Relaxed structures: FrCs3Br4

Biaxial strain was applied to FrCs3Br4 in the (010) plane. Positive strain is tensile. The atoms and the rest of the lattice relaxed, so that the only stress is the imposed one.

FrCs3Br4 (Cmmm), relaxed in r2SCAN:
{"group": "Cmmm", "cell": {"a": 10.404, "b": 14.713, "c": 5.201}, "sites": [["Br", "4h", 0.2458, 0.5, 0.5], ["Br", "4i", 0, 0.2521, 0], ["Cs", "2b", 0, 0.5, 0], ["Cs", "4f", 0.25, 0.25, 0.5], ["Fr", "2a", 0, 0, 0]]}

FrCs3Br4 (Cmmm), relaxed in r2SCAN+D3(BJ)-ATM:
{"group": "Cmmm", "cell": {"a": 10.335, "b": 14.611, "c": 5.164}, "sites": [["Br", "4h", 0.2456, 0.5, 0.5], ["Br", "4i", 0, 0.2522, 0], ["Cs", "2b", 0, 0.5, 0], ["Cs", "4f", 0.25, 0.25, 0.5], ["Fr", "2a", 0, 0, 0]]}

FrCs3Br4 (Cmmm), -0.75% biaxial strain in the (010) plane, relaxed in r2SCAN:
{"group": "Cmmm", "cell": {"a": 10.325, "b": 14.742, "c": 5.163}, "sites": [["Br", "4h", 0.2457, 0.5, 0.5], ["Br", "4i", 0, 0.252, 0], ["Cs", "2b", 0, 0.5, 0], ["Cs", "4f", 0.25, 0.25, 0.5], ["Fr", "2a", 0, 0, 0]]}

FrCs3Br4 (Cmmm), -0.75% biaxial strain in the (010) plane, relaxed in PBEsol:
{"group": "Cmmm", "cell": {"a": 10.155, "b": 14.489, "c": 5.072}, "sites": [["Br", "4h", 0.2459, 0.5, 0.5], ["Br", "4i", 0, 0.2519, 0], ["Cs", "2b", 0, 0.5, 0], ["Cs", "4f", 0.25, 0.25, 0.5], ["Fr", "2a", 0, 0, 0]]}

FrCs3Br4 (Cmmm), -0.75% biaxial strain in the (010) plane, relaxed in r2SCAN+D3(BJ)-ATM:
{"group": "Cmmm", "cell": {"a": 10.257, "b": 14.636, "c": 5.125}, "sites": [["Br", "4h", 0.2456, 0.5, 0.5], ["Br", "4i", 0, 0.2521, 0], ["Cs", "2b", 0, 0.5, 0], ["Cs", "4f", 0.25, 0.25, 0.5], ["Fr", "2a", 0, 0, 0]]}

FrCs3Br4 (Cmmm), -1.5% biaxial strain in the (010) plane, relaxed in r2SCAN:
{"group": "Cmmm", "cell": {"a": 10.247, "b": 14.768, "c": 5.124}, "sites": [["Br", "4h", 0.2456, 0.5, 0.5], ["Br", "4i", 0, 0.252, 0], ["Cs", "2b", 0, 0.5, 0], ["Cs", "4f", 0.25, 0.25, 0.5], ["Fr", "2a", 0, 0, 0]]}

FrCs3Br4 (Cmmm), -1.5% biaxial strain in the (010) plane, relaxed in PBEsol:
{"group": "Cmmm", "cell": {"a": 10.079, "b": 14.521, "c": 5.034}, "sites": [["Br", "4h", 0.2458, 0.5, 0.5], ["Br", "4i", 0, 0.2519, 0], ["Cs", "2b", 0, 0.5, 0], ["Cs", "4f", 0.25, 0.25, 0.5], ["Fr", "2a", 0, 0, 0]]}

FrCs3Br4 (Cmmm), -1.5% biaxial strain in the (010) plane, relaxed in r2SCAN+D3(BJ)-ATM:
{"group": "Cmmm", "cell": {"a": 10.179, "b": 14.656, "c": 5.086}, "sites": [["Br", "4h", 0.2455, 0.5, 0.5], ["Br", "4i", 0, 0.2521, 0], ["Cs", "2b", 0, 0.5, 0], ["Cs", "4f", 0.25, 0.25, 0.5], ["Fr", "2a", 0, 0, 0]]}

FrCs3Br4 (Cmmm), -2.25% biaxial strain in the (010) plane, relaxed in r2SCAN:
{"group": "Cmmm", "cell": {"a": 10.169, "b": 14.795, "c": 5.085}, "sites": [["Br", "4h", 0.2455, 0.5, 0.5], ["Br", "4i", 0, 0.252, 0], ["Cs", "2b", 0, 0.5, 0], ["Cs", "4f", 0.25, 0.25, 0.5], ["Fr", "2a", 0, 0, 0]]}

FrCs3Br4 (Cmmm), -2.25% biaxial strain in the (010) plane, relaxed in PBEsol:
{"group": "Cmmm", "cell": {"a": 10.002, "b": 14.55, "c": 4.996}, "sites": [["Br", "4h", 0.2456, 0.5, 0.5], ["Br", "4i", 0, 0.2519, 0], ["Cs", "2b", 0, 0.5, 0], ["Cs", "4f", 0.25, 0.25, 0.5], ["Fr", "2a", 0, 0, 0]]}

FrCs3Br4 (Cmmm), -2.25% biaxial strain in the (010) plane, relaxed in r2SCAN+D3(BJ)-ATM:
{"group": "Cmmm", "cell": {"a": 10.102, "b": 14.679, "c": 5.048}, "sites": [["Br", "4h", 0.2453, 0.5, 0.5], ["Br", "4i", 0, 0.2522, 0], ["Cs", "2b", 0, 0.5, 0], ["Cs", "4f", 0.25, 0.25, 0.5], ["Fr", "2a", 0, 0, 0]]}

FrCs3Br4 (Cmmm), -2.25% biaxial strain in the (010) plane, other dimensions held, relaxed in r2SCAN:
{"group": "Cmmm", "cell": {"a": 10.169, "b": 14.712, "c": 5.085}, "sites": [["Br", "4h", 0.2454, 0.5, 0.5], ["Br", "4i", 0, 0.2521, 0], ["Cs", "2b", 0, 0.5, 0], ["Cs", "4f", 0.25, 0.25, 0.5], ["Fr", "2a", 0, 0, 0]]}

FrCs3Br4 (Cmmm), -2.25% biaxial strain in the (010) plane, other dimensions held, relaxed in PBEsol:
{"group": "Cmmm", "cell": {"a": 10.002, "b": 14.463, "c": 4.996}, "sites": [["Br", "4h", 0.2457, 0.5, 0.5], ["Br", "4i", 0, 0.252, 0], ["Cs", "2b", 0, 0.5, 0], ["Cs", "4f", 0.25, 0.25, 0.5], ["Fr", "2a", 0, 0, 0]]}

FrCs3Br4 (Cmmm), -2.25% biaxial strain in the (010) plane, other dimensions held, relaxed in r2SCAN+D3(BJ)-ATM:
{"group": "Cmmm", "cell": {"a": 10.102, "b": 14.61, "c": 5.048}, "sites": [["Br", "4h", 0.2453, 0.5, 0.5], ["Br", "4i", 0, 0.2522, 0], ["Cs", "2b", 0, 0.5, 0], ["Cs", "4f", 0.25, 0.25, 0.5], ["Fr", "2a", 0, 0, 0]]}
